Relaxed structures from a DFT study of these cases:
- bulk tetragonal (P42/nmc) ZrO2; clamped to the polar phase's lattice in its (100) plane, pseudocubic indices, fourfold axis in the plane along the polar phase's long axis
- bulk fluorite-type CoSi2; stress-free
- a shorted capacitor of tetragonal (P42/nmc) ZrO2 (100) between Si-ended CoSi2(001) electrodes; 8 cation planes thick, clamped to the polar phase's lattice, pseudocubic indices, fourfold axis in the plane along the polar phase's long axis, fluorite-type CoSi2 strained to fit the film, abrupt single-domain model

They can include metastable forms, forms that only their symmetry keeps from distorting, and reference structures, such as a clean host or a free molecule. Many lattices were held, and may come from another functional. Learned potentials proposed many of the starting structures, and made any amorphous part.

The film's bulk crystal (ZrO2), relaxed in r2SCAN+rVV10 with the lattice of its (001) plane held:
{"group": "Ccce", "origin": 2, "cell": {"a": 5.059, "b": 5.077, "c": 5.269}, "sites": [["O", "8h", 0.25, 0, 0.0538], ["Zr", "4b", 0, 0.25, 0.75]]}

A periodic stack of film and electrode (6 Co, 32 O, 16 Si and 16 Zr atoms), relaxed in r2SCAN+rVV10 with its third lattice vector free:
70
Lattice="0 5.0591 0 -5.2694 0 0 -0.0015 2.5047 30.9684" pbc="T T T"
O -1.939 0.745 0.808
O -0.694 3.276 0.805
O -4.582 0.76 1.624
O -3.32 3.288 1.625
Zr -5.097 2.631 2.572
Zr -2.805 5.16 2.572
O -1.242 1.359 3.541
O -1.391 3.888 3.541
O -3.874 1.37 3.957
O -4.029 3.899 3.958
Zr -2.467 2.635 4.926
Zr -0.166 5.165 4.926
O -1.945 0.782 5.914
O -0.689 3.312 5.914
O -4.58 0.777 6.649
O -3.324 3.306 6.649
Zr -5.105 2.625 7.636
Zr -2.799 5.155 7.636
O -1.229 1.352 8.619
O -1.406 3.882 8.619
O -3.864 1.352 9.014
O -4.04 3.882 9.013
Zr -2.47 2.623 9.996
Zr -0.165 5.152 9.996
O -0.687 3.299 10.982
O -1.948 5.828 10.982
O -3.323 3.302 11.72
O -4.582 5.831 11.72
Zr -5.104 2.625 12.707
Zr -2.801 5.155 12.707
O -1.24 1.358 13.676
O -1.395 3.888 13.676
O -3.877 1.347 14.092
O -4.027 3.877 14.093
Zr -2.464 2.618 15.062
Zr -0.172 5.148 15.061
O -0.686 3.274 16.01
O -1.949 5.805 16.011
O -3.331 3.26 16.83
O -4.574 5.788 16.827
Zr -5.103 2.592 17.748
Zr -2.8 5.124 17.747
O -1.289 3.879 18.603
O -1.344 6.408 18.606
Si -3.967 3.834 20.178
Si -3.936 6.362 20.177
Si -1.33 3.865 20.285
Si -1.304 6.394 20.287
Co -2.61 2.585 21.522
Co -0.025 5.113 21.522
Si -3.952 3.849 22.929
Si -3.952 6.379 22.93
Si -1.318 3.852 22.974
Si -1.317 6.381 22.972
Co -5.269 2.586 24.302
Co -2.635 5.116 24.302
Si -3.951 3.848 25.633
Si -3.954 6.378 25.631
Si -1.318 3.85 25.674
Si -1.318 6.379 25.676
Co -2.66 2.582 27.083
Co -5.245 5.113 27.082
Si -3.938 3.864 28.318
Si -3.967 6.394 28.321
Si -1.302 3.834 28.426
Si -1.333 6.363 28.427
O -3.979 3.873 29.999
O -3.923 6.403 30.002
Zr -0.166 2.588 30.855
Zr -2.468 5.115 30.855
